Relaxed structures from a DFT study of gaseous Si(OH)(OMe)2; name: hydroxodimethoxosilicon

They can include metastable forms and fragments. An ion may have rearranged or come apart. Learned potentials proposed many of the starting structures.

The neutral form of Si(OH)(OMe)2 (2 C, 7 H, 3 O and 1 Si atoms, doublet), relaxed in ωB97X-D3(BJ):
13
pbc="F F F"
Si 0.124 -0.161 -0.85
O -1.164 -0.285 -1.872
H -1.037 -0.792 -2.681
C 1.295 -1.839 0.92
O 0.447 -1.63 -0.201
H 0.928 -1.285 1.799
H 2.329 -1.521 0.706
H 1.298 -2.915 1.149
C -0.866 2.136 0.191
O -0.311 0.842 0.373
H -1.124 2.54 1.181
H -0.143 2.817 -0.289
H -1.777 2.093 -0.427

The cation of Si(OH)(OMe)2 (2 C, 7 H, 3 O and 1 Si atoms, charge +1, singlet), relaxed in ωB97X-D3(BJ):
13
pbc="F F F"
Si -0.236 -0.288 -0.629
O -1.039 -0.269 -1.984
H -1.076 -0.99 -2.628
C 1.429 -1.893 0.908
O 0.592 -1.544 -0.233
H 1.467 -1.059 1.621
H 2.428 -2.12 0.518
H 0.987 -2.783 1.372
C -0.953 2.264 0.199
O -0.293 0.968 0.289
H -1.599 2.359 1.079
H -0.167 3.029 0.215
H -1.541 2.327 -0.726

The anion of Si(OH)(OMe)2 (2 C, 7 H, 3 O and 1 Si atoms, charge -1, singlet), relaxed in ωB97X-D3(BJ):
13
pbc="F F F"
Si -1.563 -0.058 0.198
O -1.863 -0.223 -1.496
H -1.112 -0.668 -1.909
C 0.509 -1.413 1.313
O -0.265 -1.254 0.164
H -0.107 -1.418 2.238
H 1.259 -0.602 1.434
H 1.058 -2.375 1.269
C 0.444 1.603 -0.67
O -0.578 1.378 0.259
H 1.036 2.488 -0.363
H 1.139 0.742 -0.75
H 0.046 1.8 -1.686
